Relaxed structures: F-43m AlP(110) on P213 RuSi(110)

3 cells of AlP(110) on 2 of RuSi(110), with [1-1-2] along [1-10]; the film is strained by −0.6% and −0.6% in the plane and +0.5% along its normal. The learned potential PET-MAD placed the film on the substrate, for up to three pairs of terminations. DFT then relaxed up to 6 Å on each side of the interface, with the rest of the substrate held and the rest of the film rigid, and the same atoms of each slab alone.

The strained slab of F-43m AlP(110) alone (30 Al and 30 P atoms), relaxed in r2SCAN+rVV10:
60
Lattice="0 6.6485 0 -9.4023 0 0 0 0 32" pbc="T T F"
P -3.574 1.425 7.093
P -0.44 3.642 7.093
P -6.708 5.858 7.093
Al -1.368 1.63 7.708
Al -7.636 3.847 7.708
Al -4.502 6.062 7.709
Al -7.397 0.19 9.13
Al -4.263 2.405 9.131
Al -1.129 4.622 9.13
P -0.351 0.197 9.23
P -6.619 2.413 9.23
P -3.485 4.628 9.23
P -3.498 1.323 11.131
P -0.364 3.54 11.13
P -6.633 5.756 11.13
Al -1.138 1.312 11.174
Al -7.406 3.528 11.174
Al -4.273 5.743 11.174
Al -7.397 0.188 13.087
P -0.35 0.196 13.086
P -6.618 2.412 13.086
Al -4.263 2.405 13.087
P -3.484 4.628 13.086
Al -1.129 4.621 13.087
P -3.484 1.304 15.028
Al -1.129 1.296 15.029
Al -7.397 3.513 15.029
P -0.35 3.52 15.028
P -6.618 5.736 15.028
Al -4.263 5.729 15.029
Al -7.397 0.188 16.97
P -0.35 0.196 16.97
P -6.618 2.412 16.97
Al -4.263 2.405 16.97
P -3.484 4.628 16.97
Al -1.129 4.621 16.97
P -3.484 1.304 18.911
Al -1.129 1.296 18.912
Al -7.397 3.513 18.912
P -0.35 3.52 18.911
P -6.618 5.736 18.911
Al -4.263 5.729 18.912
Al -7.406 0.202 20.827
Al -4.271 2.418 20.827
Al -1.137 4.634 20.827
P -0.364 0.215 20.867
P -6.632 2.432 20.867
P -3.498 4.648 20.867
P -3.486 1.304 22.771
P -0.351 3.521 22.771
P -6.62 5.737 22.771
Al -1.127 1.295 22.869
Al -7.395 3.511 22.869
Al -4.261 5.727 22.869
Al -7.637 0.521 24.293
Al -4.503 2.737 24.293
Al -1.369 4.953 24.293
P -0.441 0.317 24.907
P -6.709 2.534 24.907
P -3.575 4.75 24.907
